Relaxed surfaces of ErGaPt2 (P63/mmc)

Miller indices refer to the conventional cell with roughly a = 4.3 Å, c = 8.7 Å. A slab's termination, or an adsorbate's site, needn't be the most stable one. Unless it was free, the lattice is the bulk crystal's, which may come from another functional.

A (10-13) slab (16 Er, 16 Ga and 32 Pt atoms), relaxed in RPBE:
64
Lattice="8.8142 0 0 2.2035 14.6374 0 0 0 24.7907" pbc="T T F"
Ga 8.812 2.873 7.813
Pt 8.814 0.398 8.723
Ga 6.608 8.645 8.735
Ga 2.205 8.657 8.73
Pt 4.406 0.538 8.765
Er 2.181 5.288 8.769
Er 6.636 5.298 8.775
Pt 4.415 10.042 8.844
Pt 8.804 10.044 8.843
Pt 2.177 2.372 9.031
Pt 6.636 2.378 9.04
Pt 4.407 7.178 9.028
Pt 8.817 7.194 9.049
Er 2.205 12.016 9.099
Er 6.608 12.066 9.108
Ga 4.416 14.429 9.852
Ga 8.804 14.436 9.86
Pt 8.808 12.012 10.948
Er 4.406 2.266 11.005
Er 8.813 2.257 10.971
Pt 2.203 7.149 11.04
Pt 4.41 12.015 10.953
Pt 6.61 7.148 11.067
Ga 4.406 5.675 11.158
Ga 8.815 5.667 11.174
Pt 2.209 4.187 11.394
Pt 6.605 4.199 11.403
Er 4.409 9.08 11.449
Pt 2.2 13.947 11.418
Pt 6.611 13.932 11.436
Er 8.813 9.083 11.45
Ga 2.203 11.505 12.383
Ga 6.611 11.509 12.407
Er 4.405 13.933 13.342
Er 8.816 13.93 13.34
Pt 4.402 4.189 13.397
Pt 8.82 4.177 13.388
Pt 2.203 9.081 13.355
Pt 6.614 9.066 13.373
Ga 2.205 2.701 13.633
Ga 6.61 2.709 13.617
Pt 8.814 1.228 13.724
Pt 4.407 1.227 13.751
Er 2.205 6.11 13.785
Er 6.612 6.118 13.82
Pt 4.404 10.998 13.838
Pt 8.82 11.001 13.843
Ga 4.398 8.584 14.939
Ga 8.824 8.577 14.931
Pt 6.608 1.181 15.742
Er 2.207 10.947 15.683
Er 6.609 10.997 15.692
Pt 2.204 1.198 15.763
Pt 4.434 6.004 15.76
Pt 8.789 5.997 15.75
Pt 4.399 12.971 15.947
Pt 8.824 12.969 15.947
Er 4.429 3.088 16.022
Er 8.789 3.078 16.015
Pt 2.204 7.838 16.026
Pt 6.611 7.978 16.068
Ga 2.206 14.369 16.056
Ga 6.609 14.356 16.061
Ga 6.613 5.503 16.978

A (10-13) slab with O added as an adsorbate (16 Er, 16 Ga, 1 O and 32 Pt atoms), relaxed in RPBE with the first 41 atoms held:
65
Lattice="8.8142 0 0 2.2035 14.6374 0 0 0 24.7907" pbc="T T F"
Ga 8.812 2.873 6.563
Pt 8.814 0.398 7.473
Pt 4.406 0.538 7.515
Er 2.181 5.288 7.519
Er 6.636 5.298 7.525
Ga 6.608 8.645 7.485
Ga 2.205 8.657 7.48
Pt 4.415 10.042 7.594
Pt 8.804 10.044 7.593
Pt 2.177 2.372 7.781
Pt 6.636 2.378 7.79
Pt 4.407 7.178 7.778
Pt 8.817 7.194 7.799
Er 2.205 12.016 7.849
Er 6.608 12.066 7.858
Ga 4.416 14.429 8.602
Ga 8.804 14.436 8.61
Er 8.813 2.257 9.721
Pt 4.41 12.015 9.703
Pt 8.808 12.012 9.698
Er 4.406 2.266 9.755
Pt 2.203 7.149 9.79
Pt 6.61 7.148 9.817
Ga 4.406 5.675 9.908
Ga 8.815 5.667 9.924
Pt 2.209 4.187 10.144
Pt 6.605 4.199 10.153
Er 4.409 9.08 10.199
Er 8.813 9.083 10.2
Pt 2.2 13.947 10.168
Pt 6.611 13.932 10.186
Ga 2.203 11.505 11.133
Ga 6.611 11.509 11.157
Pt 4.402 4.189 12.147
Pt 8.82 4.177 12.138
Pt 2.203 9.081 12.105
Pt 6.614 9.066 12.123
Er 4.405 13.933 12.092
Er 8.816 13.93 12.09
Ga 2.205 2.701 12.383
Ga 6.61 2.709 12.367
Pt 4.395 1.262 12.53
Pt 8.823 1.259 12.509
Er 2.207 6.104 12.516
Er 6.614 6.133 12.555
Pt 4.403 11 12.557
Pt 8.82 10.993 12.56
Ga 4.411 8.618 13.675
Ga 8.813 8.608 13.673
Pt 6.606 0.988 14.379
Pt 4.429 6.065 14.447
Pt 8.8 6.06 14.441
Er 2.213 10.952 14.438
Er 6.608 10.983 14.447
Pt 2.2 1.218 14.507
Pt 8.828 12.879 14.699
Pt 4.397 12.951 14.697
Pt 2.207 7.879 14.756
Pt 6.61 8.038 14.832
Ga 2.245 14.343 14.773
Ga 6.567 14.334 14.787
Er 4.712 3.168 14.895
Er 8.504 3.154 14.887
Ga 6.615 5.638 15.744
O 6.609 3.67 15.891

A (10-13) slab with O added as an adsorbate (16 Er, 16 Ga, 1 O and 32 Pt atoms), relaxed in RPBE with the first 41 atoms held:
65
Lattice="8.8142 0 0 2.2035 14.6374 0 0 0 24.7907" pbc="T T F"
Ga 8.812 2.873 6.563
Pt 8.814 0.398 7.473
Pt 4.406 0.538 7.515
Er 2.181 5.288 7.519
Er 6.636 5.298 7.525
Ga 6.608 8.645 7.485
Ga 2.205 8.657 7.48
Pt 4.415 10.042 7.594
Pt 8.804 10.044 7.593
Pt 2.177 2.372 7.781
Pt 6.636 2.378 7.79
Pt 4.407 7.178 7.778
Pt 8.817 7.194 7.799
Er 2.205 12.016 7.849
Er 6.608 12.066 7.858
Ga 4.416 14.429 8.602
Ga 8.804 14.436 8.61
Er 8.813 2.257 9.721
Pt 4.41 12.015 9.703
Pt 8.808 12.012 9.698
Er 4.406 2.266 9.755
Pt 2.203 7.149 9.79
Pt 6.61 7.148 9.817
Ga 4.406 5.675 9.908
Ga 8.815 5.667 9.924
Pt 2.209 4.187 10.144
Pt 6.605 4.199 10.153
Er 4.409 9.08 10.199
Er 8.813 9.083 10.2
Pt 2.2 13.947 10.168
Pt 6.611 13.932 10.186
Ga 2.203 11.505 11.133
Ga 6.611 11.509 11.157
Pt 4.402 4.189 12.147
Pt 8.82 4.177 12.138
Pt 2.203 9.081 12.105
Pt 6.614 9.066 12.123
Er 4.405 13.933 12.092
Er 8.816 13.93 12.09
Ga 2.205 2.701 12.383
Ga 6.61 2.709 12.367
Pt 8.807 1.273 12.532
Er 2.206 6.115 12.523
Er 6.613 6.124 12.538
Pt 4.405 10.979 12.549
Pt 4.415 1.282 12.55
Pt 8.819 10.992 12.568
Ga 4.4 8.606 13.682
Ga 8.822 8.599 13.666
Pt 2.203 0.953 14.376
Pt 8.756 6.065 14.448
Er 2.211 10.936 14.445
Pt 6.607 1.177 14.476
Pt 4.472 6.07 14.458
Er 6.605 10.978 14.462
Pt 4.396 12.841 14.703
Pt 8.823 12.942 14.693
Pt 2.203 7.867 14.765
Pt 6.613 8.002 14.809
Ga 2.172 14.329 14.759
Ga 6.642 14.321 14.772
Er 9.11 3.214 14.95
Er 4.103 3.229 14.955
Ga 6.615 5.508 15.709
O 2.198 3.293 15.753

A (10-13) slab with CO added as an adsorbate (1 C, 16 Er, 16 Ga, 1 O and 32 Pt atoms), relaxed in RPBE with the first 41 atoms held:
66
Lattice="8.8142 0 0 2.2035 14.6374 0 0 0 24.7907" pbc="T T F"
Ga 8.812 2.873 6.563
Pt 8.814 0.398 7.473
Pt 4.406 0.538 7.515
Er 2.181 5.288 7.519
Er 6.636 5.298 7.525
Ga 6.608 8.645 7.485
Ga 2.205 8.657 7.48
Pt 4.415 10.042 7.594
Pt 8.804 10.044 7.593
Pt 2.177 2.372 7.781
Pt 6.636 2.378 7.79
Pt 4.407 7.178 7.778
Pt 8.817 7.194 7.799
Er 2.205 12.016 7.849
Er 6.608 12.066 7.858
Ga 4.416 14.429 8.602
Ga 8.804 14.436 8.61
Er 8.813 2.257 9.721
Pt 4.41 12.015 9.703
Pt 8.808 12.012 9.698
Er 4.406 2.266 9.755
Pt 2.203 7.149 9.79
Pt 6.61 7.148 9.817
Ga 4.406 5.675 9.908
Ga 8.815 5.667 9.924
Pt 2.209 4.187 10.144
Pt 6.605 4.199 10.153
Er 4.409 9.08 10.199
Er 8.813 9.083 10.2
Pt 2.2 13.947 10.168
Pt 6.611 13.932 10.186
Ga 2.203 11.505 11.133
Ga 6.611 11.509 11.157
Pt 4.402 4.189 12.147
Pt 8.82 4.177 12.138
Pt 2.203 9.081 12.105
Pt 6.614 9.066 12.123
Er 4.405 13.933 12.092
Er 8.816 13.93 12.09
Ga 2.205 2.701 12.383
Ga 6.61 2.709 12.367
Pt 4.411 1.234 12.499
Pt 8.815 1.218 12.46
Er 2.198 6.09 12.522
Er 6.61 6.12 12.527
Pt 4.409 11.009 12.569
Pt 8.821 11.008 12.572
Ga 8.825 8.596 13.647
Ga 4.412 8.592 13.664
Pt 4.483 5.987 14.447
Er 2.218 10.992 14.422
Er 6.613 11.003 14.441
Pt 2.212 1.18 14.503
Pt 6.611 1.181 14.491
Pt 8.921 5.923 14.707
Pt 4.407 12.966 14.701
Pt 8.827 12.962 14.69
Er 8.818 3.039 14.782
Er 4.422 3.063 14.779
Pt 2.233 7.812 14.799
Pt 6.627 7.939 14.773
Ga 6.618 14.34 14.8
Ga 2.207 14.355 14.796
Ga 6.625 5.429 15.661
C 1.288 6.686 16.222
O 1.362 6.58 17.401

A (10-13) slab with CO added as an adsorbate (1 C, 16 Er, 16 Ga, 1 O and 32 Pt atoms), relaxed in RPBE with the first 41 atoms held:
66
Lattice="8.8142 0 0 2.2035 14.6374 0 0 0 24.7907" pbc="T T F"
Ga 8.812 2.873 6.563
Pt 8.814 0.398 7.473
Pt 4.406 0.538 7.515
Er 2.181 5.288 7.519
Er 6.636 5.298 7.525
Ga 6.608 8.645 7.485
Ga 2.205 8.657 7.48
Pt 4.415 10.042 7.594
Pt 8.804 10.044 7.593
Pt 2.177 2.372 7.781
Pt 6.636 2.378 7.79
Pt 4.407 7.178 7.778
Pt 8.817 7.194 7.799
Er 2.205 12.016 7.849
Er 6.608 12.066 7.858
Ga 4.416 14.429 8.602
Ga 8.804 14.436 8.61
Er 8.813 2.257 9.721
Pt 4.41 12.015 9.703
Pt 8.808 12.012 9.698
Er 4.406 2.266 9.755
Pt 2.203 7.149 9.79
Pt 6.61 7.148 9.817
Ga 4.406 5.675 9.908
Ga 8.815 5.667 9.924
Pt 2.209 4.187 10.144
Pt 6.605 4.199 10.153
Er 4.409 9.08 10.199
Er 8.813 9.083 10.2
Pt 2.2 13.947 10.168
Pt 6.611 13.932 10.186
Ga 2.203 11.505 11.133
Ga 6.611 11.509 11.157
Pt 4.402 4.189 12.147
Pt 8.82 4.177 12.138
Pt 2.203 9.081 12.105
Pt 6.614 9.066 12.123
Er 4.405 13.933 12.092
Er 8.816 13.93 12.09
Ga 2.205 2.701 12.383
Ga 6.61 2.709 12.367
Pt 4.407 1.232 12.502
Pt 8.812 1.228 12.471
Er 2.204 6.117 12.525
Er 6.61 6.115 12.543
Pt 4.409 11.015 12.575
Pt 8.815 11.016 12.583
Ga 4.399 8.586 13.634
Ga 8.822 8.58 13.63
Pt 8.776 6.011 14.449
Er 2.208 11.043 14.441
Er 6.606 11.018 14.442
Pt 2.202 1.217 14.515
Pt 6.608 1.198 14.495
Pt 4.443 6.018 14.457
Pt 4.408 12.994 14.7
Pt 8.812 12.988 14.696
Er 4.422 3.087 14.774
Er 8.79 3.076 14.766
Pt 6.61 7.982 14.775
Ga 2.206 14.376 14.79
Ga 6.607 14.372 14.809
Pt 2.202 8.119 14.914
Ga 6.607 5.54 15.708
C 2.182 8.184 16.799
O 2.174 8.136 17.962
